Relaxed surfaces of Ti3GeO (Cmcm)

Miller indices refer to the conventional cell with roughly a = 3.2 Å, b = 10.2 Å, c = 8.0 Å. A slab's termination, or an adsorbate's site, needn't be the most stable one. Unless it was free, the lattice is the bulk crystal's, which may come from another functional.

A (023) slab (20 Ge, 20 O and 60 Ti atoms), relaxed in r2SCAN:
100
Lattice="6.4477 0 0 1.6119 17.4441 0 0 0 26.5371" pbc="T T F"
O 1.613 15.768 7.576
Ge 3.329 12.568 7.938
Ge 6.342 12.568 7.937
Ti 1.605 3.973 8.209
Ti 4.842 4.036 8.254
Ti 3.127 16.648 8.325
Ti 6.544 16.648 8.323
O 3.233 9.228 8.449
O 6.438 9.227 8.446
Ti 1.614 7.943 8.541
Ti 4.834 7.877 8.53
Ti 3.22 1.704 8.755
Ti 6.454 1.692 8.811
Ti 4.836 10.621 8.819
Ti 1.612 10.722 8.77
Ge 3.197 5.883 8.907
Ge 6.474 5.888 8.917
Ti 1.612 14.224 8.851
Ti 4.836 14.39 9.03
O 1.606 2.701 9.737
O 4.842 2.7 9.723
Ge 4.837 16.974 10.283
Ge 1.61 17.035 10.393
Ti 6.451 8.818 10.549
Ti 3.222 3.802 10.608
Ti 6.45 3.823 10.635
Ti 3.221 8.822 10.555
Ti 3.232 12.411 10.647
Ti 6.439 12.412 10.647
O 1.612 13.799 10.921
Ti 1.614 6.346 10.996
Ti 4.833 6.342 10.974
O 4.835 13.803 10.978
Ti 1.63 1.362 11.251
Ti 4.818 1.37 11.252
Ti 3.206 15.194 11.269
Ti 6.466 15.193 11.27
Ge 1.61 10.587 11.491
Ge 4.838 10.573 11.501
O 3.228 7.371 11.998
O 6.444 7.371 11.996
Ge 1.621 4.201 12.631
Ge 4.827 4.198 12.629
Ti 1.611 8.404 13.045
Ti 4.837 8.399 13.042
Ti 1.612 13.304 12.962
Ti 4.835 13.333 12.981
Ti 1.612 16.967 13.02
Ti 4.836 16.952 13.003
O 1.612 0.936 13.269
O 4.836 0.936 13.269
Ti 3.224 2.348 13.517
Ti 6.448 2.363 13.534
Ti 3.225 10.912 13.492
Ti 6.447 10.917 13.495
Ti 3.224 6.011 13.576
Ti 6.448 5.982 13.556
Ge 3.215 15.115 13.906
Ge 6.457 15.118 13.908
O 1.608 11.945 14.54
O 4.839 11.944 14.541
Ge 3.226 8.729 15.046
Ge 6.446 8.742 15.036
Ti 1.594 0.509 15.286
Ti 4.854 0.501 15.285
Ti 1.63 4.122 15.268
Ti 4.818 4.123 15.268
Ti 3.222 12.97 15.541
O 3.223 5.517 15.616
O 6.448 5.513 15.559
Ti 6.45 12.974 15.563
Ti 1.604 6.905 15.89
Ti 4.844 6.903 15.89
Ti 1.614 15.514 15.929
Ti 4.833 15.493 15.902
Ti 1.615 10.493 15.982
Ti 4.833 10.498 15.988
Ge 3.226 2.28 16.144
Ge 6.446 2.341 16.254
O 3.229 16.615 16.8
O 6.442 16.615 16.814
Ti 6.447 4.925 17.507
Ge 1.639 13.432 17.63
Ge 4.809 13.428 17.62
Ti 3.218 0.179 17.726
Ti 3.224 5.091 17.686
Ti 6.448 8.694 17.718
Ti 6.452 0.168 17.782
Ti 3.224 8.593 17.767
Ti 3.222 11.372 17.997
Ti 6.45 11.439 18.007
O 1.603 10.087 18.089
O 4.846 10.089 18.091
Ti 1.708 2.667 18.213
Ti 4.739 2.668 18.215
Ti 3.231 15.343 18.328
Ti 6.441 15.28 18.283
Ge 1.506 6.748 18.599
Ge 4.942 6.747 18.6
O 3.223 3.547 18.961

A (132) slab (12 Ge, 12 O and 36 Ti atoms), relaxed in r2SCAN:
60
Lattice="7.0784 0 0 -2.6734 9.2737 0 0 0 26.2693" pbc="T T F"
Ge 3.155 1.548 7.375
Ti 0.63 1.497 7.606
Ti 4.044 7.891 7.826
O 0.022 3.409 7.995
Ti 5.085 2.98 8.226
Ti 2.075 3.836 8.169
O 2.124 8.07 8.165
Ge 4.22 5.383 8.361
Ti 0.144 8.364 8.49
Ti -0.348 5.215 8.901
Ti 5.226 0.379 9.313
Ge 0.758 0.165 9.629
Ti 2.122 6.594 9.581
Ti 2.759 1.767 10.04
Ti -0.092 2.652 10.141
O -0.005 6.872 10.062
O 4.857 2.254 10.154
Ti 4.963 7.03 10.41
Ge 1.906 4.242 10.648
Ti 4.471 4.183 10.755
Ti 0.373 8.417 11.379
Ge 2.948 8.316 11.547
Ti -0.109 5.476 11.743
O 2.685 1.049 12.098
Ti 4.786 1.526 12.14
O 4.859 5.688 12.131
Ti 0.553 0.584 12.157
Ti 2.758 5.918 12.527
Ge -0.26 3.046 12.684
Ti 2.311 2.938 12.844
Ti -1.84 7.242 13.425
Ge 0.731 7.135 13.586
Ti 4.791 4.263 13.742
Ti 2.591 0.323 14.112
O 2.69 4.493 14.138
Ti 2.763 8.655 14.129
O -2.214 9.131 14.172
Ti 0.58 4.704 14.526
Ge 4.601 1.865 14.722
Ti 0.098 1.763 14.89
Ti 3.079 5.998 15.514
Ge -1.435 5.939 15.621
Ti 2.586 3.151 15.859
Ti 0.563 7.529 16.128
O 2.693 7.926 16.115
O 0.476 3.309 16.207
Ti -2.288 8.413 16.229
Ge 2.386 0.741 16.64
Ti 5.427 3.586 16.688
Ti 4.996 0.527 16.956
Ti 0.819 4.965 17.368
Ti 0.327 1.817 17.779
Ge 3.329 4.797 17.909
Ti 2.465 7.2 18.044
O 5.425 2.111 18.105
Ti -1.604 6.344 18.1
O 0.449 6.772 18.275
Ti 3.505 2.289 18.444
Ti -0.159 8.684 18.663
Ge 4.395 8.632 18.895

A (133) slab (12 Ge, 12 O and 36 Ti atoms), relaxed in r2SCAN with the first 25 atoms held:
60
Lattice="7.0784 0 0 -0.4709 10.6637 0 0 0 25.6432" pbc="T T F"
Ti 2.575 8.811 10.878
Ge 5.14 8.683 11.022
Ge 1.938 3.289 11.093
O 0 5.986 11.058
Ti 4.504 3.161 11.238
Ti 4.959 6.14 11.494
Ti 0.083 10.087 11.84
O 2.202 10.538 11.94
Ti 4.793 0.326 12.039
Ti -0.083 4.273 12.386
Ti 0.372 7.252 12.642
O 4.876 4.427 12.822
Ge 2.938 7.124 12.786
Ge 6.814 1.729 12.857
Ti 2.301 1.602 13.002
Ti 2.756 4.581 13.258
Ti 4.959 8.527 13.604
O 0 8.979 13.704
Ti 2.119 9.431 13.803
Ti 4.793 2.713 14.15
Ti 5.248 5.693 14.405
Ge 0.735 5.565 14.55
Ge 4.612 0.17 14.621
O 2.673 2.867 14.585
Ti 0.099 0.042 14.765
Ge 3.152 1.276 7.346
Ti 0.634 1.28 7.628
O 4.111 8.919 7.729
Ti 2.29 9.385 8.144
O 0.034 3.019 8.362
Ti 5.065 2.511 8.5
Ti 2.118 3.379 8.583
Ti 4.173 7.442 8.961
Ti 4.712 10.307 9.002
Ge 4.249 4.851 9.117
O 2.152 7.574 9.226
Ge 0.206 10.159 9.3
Ti 6.764 4.606 9.574
Ti 0.181 7.629 9.828
Ti 2.753 0.955 10.026
O 4.864 1.381 10.199
Ti 6.992 1.831 10.277
Ti 2.153 5.847 10.456
Ti 0.536 3.008 15.179
Ti 2.765 7.032 15.366
O 4.895 7.474 15.432
Ti -0.057 7.902 15.588
Ti 2.518 1.237 15.847
Ti 2.981 4.256 16.075
O 0.494 1.279 16.422
Ge 2.008 9.372 16.366
Ge 5.504 4.03 16.503
Ti 5.565 1.471 16.642
Ti 4.6 9.205 16.586
Ti 0.537 5.517 17.068
Ti 4.671 6.348 17.14
O 2.626 5.84 17.285
Ti -0.099 10.167 17.461
Ti 2.007 7.572 18.021
Ge 6.53 7.691 18.268

A (113) slab (12 Ge, 12 O and 36 Ti atoms), relaxed in r2SCAN with the first 22 atoms held:
60
Lattice="5.4145 0 0 -2.5352 12.2099 0 0 0 26.3791" pbc="T T F"
Ti 2.406 11.075 10.974
O 0.96 7.555 11.378
Ti -0.487 4.036 11.782
Ti 0.851 1.401 11.955
O 4.455 0.287 12.385
Ge 2.534 3.323 12.398
Ti 1.811 5.813 12.351
Ti -0.851 6.97 12.419
Ge -1.574 9.46 12.371
Ti 0.109 11.382 12.814
Ti 1.446 8.747 12.987
O 0 5.228 13.392
Ti 3.968 1.708 13.796
Ti 2.771 11.283 13.969
Ge 1.574 0.996 14.412
Ti 0.851 3.486 14.365
Ti 3.604 4.643 14.433
Ge 2.881 7.132 14.385
O 0.96 10.169 14.399
Ti -0.851 9.055 14.828
Ti 0.487 6.42 15.001
O 4.455 2.901 15.406
O 2.808 11.994 7.601
Ge -1.27 7.996 7.938
Ti 1.376 8.506 7.99
Ti 2.504 5.894 8.093
Ge 2.943 2.064 8.17
Ti -1.743 10.503 8.413
O 0.883 4.893 8.532
Ti 1.14 11.688 8.51
Ti 0.557 1.152 8.885
Ti -0.769 3.853 8.934
O 1.896 9.873 9.397
Ti 0.353 6.51 9.663
Ti 1.814 3.696 9.922
Ti 2.763 8.132 10.344
O 0.02 2.585 10.362
Ge 3.489 5.648 10.394
Ti 0.08 9.292 10.366
Ge -0.623 11.813 10.364
Ti 3.637 1.494 10.756
Ti 0.476 11.595 15.798
Ti 1.789 8.969 15.992
Ti -0.061 1.18 16.426
Ti 2.646 2.346 16.434
Ge 1.925 4.82 16.388
O -0.013 7.871 16.414
Ge -1.925 10.863 16.414
Ti 3.577 6.804 16.899
Ti -0.374 3.98 17.113
O 3.515 0.594 17.349
Ti -0.52 9.308 17.83
Ti 0.759 6.596 17.86
Ti 1.755 0.021 18.299
O -0.911 5.578 18.264
Ti 1.797 11.101 18.31
Ge 2.378 8.521 18.608
Ti 2.894 4.54 18.69
Ge 1.178 2.476 18.785
Ti 4.014 1.862 18.857

A (112) slab (20 Ge, 20 O and 60 Ti atoms), relaxed in r2SCAN:
100
Lattice="10.2667 0 0 -2.0247 10.638 0 0 0 26.8902" pbc="T T F"
O 4.031 5.558 7.618
O 10.07 0.048 7.657
Ge 1.597 2.93 7.761
Ge 0.543 8.092 7.765
Ti 3.706 1.563 8.19
Ti 2.781 6.888 8.157
Ti 5.613 6.156 8.502
Ti 6.557 0.643 8.643
Ti 9.635 1.688 8.586
Ti 8.533 7.008 8.558
Ti -0.529 10.39 8.613
Ti 0.463 5.094 8.72
Ti 6.977 9.548 8.742
Ti 7.935 4.306 8.79
Ge 5.708 3.052 8.892
Ge 4.615 8.543 8.864
Ti 3.391 4.327 9.062
Ti 2.236 9.633 9.188
O 3.029 0.584 9.838
O 8.23 0.592 9.829
O 2.046 5.911 9.805
O 7.21 5.934 9.836
Ti 1.736 2.168 10.405
Ge -0.473 3.48 10.417
Ti 0.774 7.502 10.445
Ge -1.466 8.782 10.397
Ti 4.687 1.414 10.826
Ti 7.5 2.317 10.873
Ti 3.669 6.731 10.856
Ti 6.502 7.627 10.922
Ti 5.896 4.78 11.048
Ti 9.777 0.364 11.147
Ti 4.878 10.097 11.107
Ti 8.776 5.731 11.151
Ge 3.649 3.649 11.583
Ti 1.398 4.935 11.57
Ge 2.643 8.946 11.642
Ti 0.375 10.251 11.583
O 1.084 1.193 12.216
O 6.22 1.189 12.225
O 0.074 6.511 12.228
O 5.216 6.496 12.237
Ge 7.763 4.038 12.821
Ge 6.749 9.371 12.834
Ti -0.24 2.753 12.885
Ti -1.267 8.075 12.882
Ti 2.649 2 13.303
Ti 1.637 7.276 13.325
Ti 5.507 2.891 13.373
Ti 4.505 8.189 13.369
Ti 4.892 0.088 13.521
Ti 3.891 5.386 13.517
Ti 7.761 1.001 13.566
Ti 6.749 6.278 13.588
Ti 0.399 0.203 14.008
Ti -0.629 5.525 14.006
Ge 1.635 4.239 14.069
Ge 0.624 9.544 14.056
O 4.182 1.782 14.653
O 9.324 1.766 14.662
O 3.177 7.088 14.666
O 8.314 7.084 14.674
Ge 4.731 9.97 15.248
Ti 8 3.342 15.32
Ge 5.748 4.628 15.307
Ti 6.998 8.665 15.307
Ti 0.622 2.546 15.74
Ti -0.379 7.913 15.743
Ti 3.502 3.498 15.842
Ti 2.495 8.818 15.784
Ti 2.895 0.651 15.968
Ti 5.729 1.546 16.034
Ti 1.898 5.961 16.017
Ti 4.711 6.863 16.064
Ti 8.624 0.776 16.445
Ge -0.396 4.797 16.473
Ti 7.661 6.11 16.485
Ge -1.428 10.134 16.493
O 2.188 2.343 17.054
O 7.352 2.366 17.085
O 1.168 7.685 17.062
O 6.369 7.694 17.052
Ti 5.138 9.283 17.702
Ti 6.006 3.95 17.828
Ge 3.69 5.225 17.998
Ge 2.758 10.372 18.026
Ti 1.463 3.971 18.1
Ti 0.397 9.368 18.148
Ti 8.935 3.183 18.17
Ti 2.841 7.635 18.248
Ti 0.865 1.27 18.332
Ti -0.238 6.59 18.304
Ti 7.902 8.526 18.278
Ti 3.784 2.121 18.388
Ti 6.617 1.39 18.733
Ti 5.692 6.715 18.7
Ge 8.854 0.185 19.125
Ge 7.801 5.348 19.129
O -0.672 8.229 19.233
O 5.367 2.72 19.272

A (114) slab (14 Ge, 14 O and 42 Ti atoms), relaxed in r2SCAN:
70
Lattice="5.4145 0 0 -1.5754 14.6761 0 0 0 26.2021" pbc="T T F"
Ge 3.147 1.741 7.461
Ti 2.275 13.856 7.652
Ti 2.515 5.771 7.942
Ge 4.162 7.876 8.119
Ti 0.554 1.007 8.165
O 0.914 4.683 8.218
Ti 1.366 8.373 8.184
O 2.778 12.008 8.154
Ti 4.678 3.604 8.486
Ti 3.642 10.328 8.837
Ti 1.128 11.332 9.137
Ge 0.341 13.839 9.239
Ti 1.855 3.259 9.377
Ti 0.356 6.115 9.576
O 0.024 2.147 9.761
O 1.891 9.472 9.794
Ti 3.45 13.022 9.875
Ti 3.635 0.977 10.021
Ge 3.479 5.159 10.182
Ti 2.764 7.637 10.479
Ti 0.065 8.745 10.652
Ge -0.609 11.218 11.032
Ti 0.886 0.758 11.134
Ti 4.957 3.381 11.332
O 0.948 6.919 11.427
O 2.888 14.262 11.399
Ti 2.392 10.449 11.517
Ti 1.076 13.092 11.674
Ge 2.537 2.611 11.84
Ti 1.802 5.092 12.175
Ti 4.552 6.19 12.356
Ge 3.84 8.666 12.686
Ti 3.723 12.862 12.79
Ti 3.992 0.811 13.008
O 0 4.349 13.101
O 1.92 11.687 13.101
Ti 1.422 7.888 13.194
Ti 0.116 10.513 13.412
Ge 1.575 0.032 13.516
Ti 0.862 2.509 13.846
Ti 3.612 3.607 14.027
Ge 2.878 6.088 14.362
Ti 2.763 10.283 14.528
Ti 1.447 12.926 14.686
O 4.467 1.78 14.775
O 0.951 9.113 14.803
Ti 0.457 5.318 14.87
Ti 4.528 7.941 15.068
Ge -0.966 12.157 15.17
Ti 3.774 14.629 15.55
Ti 2.65 1.062 15.723
Ge 1.936 3.54 16.02
Ti 1.78 7.722 16.182
Ti 0.389 10.353 16.328
O -0.024 6.551 16.441
O 1.948 13.903 16.408
Ti 5.058 2.583 16.626
Ti 3.559 5.44 16.825
Ge 3.498 9.536 16.963
Ti 2.711 12.043 17.065
Ti 0.197 13.047 17.365
Ti 0.737 5.095 17.716
Ti 4.049 0.326 18.018
O 4.501 4.016 17.984
Ti -0.554 7.692 18.037
O 1.061 11.366 18.048
Ge 1.253 0.823 18.083
Ti 2.9 2.927 18.26
Ti 1.564 9.519 18.55
Ge 2.268 6.958 18.741

A (023) slab (10 Ge, 10 O and 30 Ti atoms), relaxed in r2SCAN with the first 16 atoms held:
50
Lattice="3.2239 0 0 1.6119 17.4441 0 0 0 25.9133" pbc="T T F"
O 1.612 13.785 10.901
Ti 1.612 6.306 11.087
Ti 3.224 15.209 11.18
Ti 1.612 1.397 11.26
Ge 1.612 10.511 11.461
O 3.224 7.36 12.085
Ge 1.612 4.21 12.709
Ti 1.612 13.323 12.91
Ti 1.612 16.955 12.989
Ti 1.612 8.415 13.083
O 1.612 0.936 13.269
Ti 3.224 2.36 13.548
Ti 3.224 10.901 13.454
Ti 3.224 5.992 13.627
Ge 3.224 15.106 13.828
O 1.612 11.955 14.452
O 1.612 15.769 7.591
Ge 3.224 12.481 7.928
Ti 1.612 4.068 8.281
Ti 3.224 16.534 8.274
O 3.224 9.176 8.44
Ti 1.612 7.874 8.531
Ti 3.224 1.779 8.79
Ti 1.612 10.615 8.794
Ti 1.612 14.223 8.881
Ge 3.224 5.91 9.031
O 1.612 2.729 9.756
Ge 1.612 17.065 10.33
Ti 3.224 8.741 10.555
Ti 3.224 12.356 10.643
Ti 3.224 3.83 10.685
Ge 3.224 8.733 15.074
Ti 1.612 0.534 15.287
Ti 1.612 4.115 15.303
Ti 3.224 12.987 15.491
O 3.224 5.497 15.642
Ti 1.612 15.52 15.848
Ti 1.612 6.896 15.929
Ti 1.612 10.522 15.949
Ge 3.224 2.33 16.25
O 3.224 16.615 16.78
Ti 3.224 4.956 17.615
Ge 1.612 13.445 17.554
Ti 3.224 0.175 17.758
Ti 3.224 8.646 17.768
Ti 3.224 11.424 17.964
O 1.612 10.107 18.061
Ti 1.612 2.63 18.237
Ti 3.224 15.318 18.269
Ge 1.612 6.725 18.633

A (001) slab (4 Ge, 4 O and 12 Ti atoms), relaxed in r2SCAN with the first 7 atoms held:
20
Lattice="3.2239 0 0 1.6119 5.169 0 0 0 29.0859" pbc="T T F"
O 0 0 11.749
Ti 3.224 3.775 12.153
Ti 3.224 0.51 13.746
Ge 1.612 2.515 13.746
Ti 3.224 3.775 15.34
O 0 0 15.744
Ti 1.612 1.394 16.148
Ti 3.224 3.887 7.528
O 3.224 0.062 7.629
Ti 1.612 1.431 8.092
Ti 1.612 4.687 9.71
Ge 3.224 2.625 9.761
Ti 1.612 1.376 11.364
Ti 1.612 4.653 17.738
Ge 3.224 2.648 17.755
Ti 1.612 1.375 19.343
O 1.612 5.153 19.709
Ti 3.224 3.744 20.19
Ti 3.224 0.569 21.61
Ge 1.612 2.576 21.888

A (041) slab (20 Ge, 20 O and 60 Ti atoms), relaxed in r2SCAN:
100
Lattice="6.4477 0 0 1.6119 16.7943 0 0 0 26.9951" pbc="T T F"
O 1.612 16.647 7.558
Ti 1.609 4.074 7.678
Ti 4.838 4.075 7.678
Ge 1.611 6.633 7.771
Ge 4.837 6.635 7.772
Ti 1.496 0.681 8.486
Ti 4.952 0.68 8.486
O 1.611 13.025 8.617
O 4.836 13.02 8.627
Ti 1.611 15.008 8.585
Ti 4.837 14.982 8.743
Ti 3.223 8.461 8.806
Ti 6.449 8.462 8.807
Ti 1.613 11.109 8.896
Ti 4.835 11.102 8.895
Ge 3.224 2.647 9.102
Ge 6.448 2.725 9.177
Ti 3.224 5.344 9.558
Ti 6.447 5.365 9.57
O 1.613 9.292 9.842
O 4.835 9.293 9.841
Ti 3.225 13.065 10.028
Ti 6.447 13.065 10.028
Ge 3.192 15.699 10.462
Ge 6.479 15.699 10.463
Ti 1.612 7.488 10.935
Ti 4.836 7.49 10.934
Ti 3.224 0.794 11.011
Ti 6.448 0.851 11.034
O 1.612 5.437 11.014
O 4.836 5.438 11.014
Ti 1.621 3.367 11.086
Ti 4.827 3.367 11.086
Ti 3.224 10.009 11.054
Ti 6.447 10.01 11.052
Ge 1.612 11.931 11.738
Ge 4.836 11.931 11.745
Ti 1.612 14.527 12.1
Ti 4.836 14.547 12.078
O 1.627 1.629 12.207
O 4.82 1.63 12.207
Ti 3.224 5.456 12.446
Ti 6.448 5.456 12.451
Ge 3.224 8.068 12.876
Ge 6.448 8.068 12.876
Ti 3.22 16.662 13.307
Ti 6.452 16.662 13.306
Ti 3.224 2.391 13.41
Ti 6.448 2.389 13.411
O 3.24 14.584 13.497
O 6.431 14.584 13.498
Ti 1.612 9.986 13.585
Ti 4.836 9.983 13.585
Ti 3.22 12.506 13.689
Ti 6.452 12.506 13.688
Ge 1.612 4.306 14.119
Ge 4.836 4.307 14.119
Ti 1.612 6.919 14.544
Ti 4.836 6.919 14.549
O 3.239 10.745 14.788
O 6.432 10.745 14.788
Ti 1.612 14.642 14.895
Ti 4.836 14.622 14.917
Ge 3.224 0.444 15.251
Ge 6.447 0.444 15.257
Ti 1.612 2.364 15.943
Ti 4.835 2.366 15.942
Ti 3.233 9.008 15.909
Ti 6.439 9.008 15.909
O 3.224 6.936 15.981
O 6.448 6.938 15.981
Ti 1.612 11.524 15.961
Ti 4.836 11.58 15.984
Ti 3.224 4.884 16.061
Ti 6.448 4.887 16.06
Ge 3.192 13.47 16.532
Ge 6.479 13.47 16.533
Ti 3.224 16.104 16.967
Ti 6.447 16.104 16.968
O 3.225 3.082 17.154
O 6.447 3.082 17.154
Ti 1.613 7.009 17.425
Ti 4.836 7.03 17.437
Ge 1.612 9.65 17.818
Ge 4.836 9.727 17.893
Ti 3.225 1.273 18.101
Ti 6.446 1.266 18.099
Ti 1.611 3.912 18.188
Ti 4.837 3.913 18.189
Ti 4.835 14.187 18.252
Ti 1.613 14.161 18.41
O 1.612 16.143 18.378
O 4.835 16.149 18.368
Ti 3.108 11.694 18.509
Ti 6.564 11.694 18.509
Ge 3.223 5.739 19.223
Ge 6.449 5.741 19.224
Ti 3.221 8.3 19.317
Ti 6.45 8.301 19.317
O 1.612 12.521 19.437
